Relaxed point defects in Ga2Se3 (Cc)

Each is one defect in a periodic cell, named by the atoms that it adds and removes. Nearby atoms may have rearranged, and its site needn't be the most stable one. Unless it was free, the lattice is the bulk crystal's, which may come from another functional.

One interstitial Ne atom (Ga28NeSe42), relaxed in r2SCAN with the lattice free:
71
Lattice="-0.0104 -11.9023 0.0372 11.3965 -0.0099 6.331 -0.8362 17.8127 12.6563" pbc="T T T"
Se 0.149 -6.997 2.353
Se 0.172 0.929 2.45
Se 3.618 -8.921 2.485
Se 3.662 -5.058 2.475
Se 0.186 -3.048 2.508
Se 3.623 -1.173 2.461
Ga 2.324 -6.974 3.214
Ga 2.547 -3.056 3.294
Ga 5.801 -1.066 3.254
Se 2.508 1.007 5.446
Se 9.189 -10.853 5.475
Se 5.844 -4.933 5.501
Se 2.618 4.987 5.617
Se 9.365 -6.883 5.651
Se 2.488 -2.95 5.726
Se 9.237 -2.935 5.664
Se 6.035 -0.937 5.685
Se 5.872 3.055 5.654
Ga 11.349 -10.895 6.349
Ga 4.669 1.008 6.343
Ga 8.226 -8.927 6.404
Ga 8.016 -4.956 6.367
Ga 4.877 -2.991 6.399
Ga 1.506 2.923 6.361
Ga 1.294 6.917 6.373
Se 1.43 -1.053 8.685
Se 8.162 -1.062 8.683
Se 4.783 4.924 8.665
Se 8.286 -5.042 8.814
Se 4.815 -3.044 8.841
Se 4.924 0.94 8.789
Se 1.442 2.875 8.818
Se 8.172 2.907 8.819
Se 1.546 6.83 8.81
Ga 10.33 -1.05 9.545
Ga 3.611 -1.005 9.525
Ga 0.188 4.891 9.486
Ga 6.96 4.932 9.519
Ga 0.458 8.913 9.55
Ga 7.178 -2.989 9.583
Ga 3.802 2.989 9.563
Ga 10.529 2.989 9.555
Se 3.879 7.088 11.676
Se 7.139 1.002 11.834
Se 10.528 6.942 11.816
Se 0.388 12.876 11.82
Se 0.393 4.938 11.918
Se 3.919 11.021 11.926
Se 10.649 -0.955 11.976
Se 10.525 3.011 12.007
Se 3.766 3.052 12.025
Se 7.265 4.99 11.958
Se 0.41 8.96 11.991
Se 7.19 8.972 12.002
Ga 9.311 0.978 12.707
Ga 6.146 2.937 12.724
Ga 5.969 6.946 12.698
Ga 9.554 8.887 12.7
Ga 2.835 8.966 12.666
Ga 2.558 12.922 12.685
Ga -0.638 14.788 12.709
Ne 1.748 6.704 13.641
Se 9.408 4.869 14.977
Se 6.118 10.843 14.997
Se 6.189 6.834 15.141
Se 9.621 12.783 15.111
Se 6.133 14.732 15.145
Se 9.494 8.82 15.153
Ga 5.122 8.922 15.9
Ga 8.29 10.849 15.858
Ga 8.488 14.824 15.862
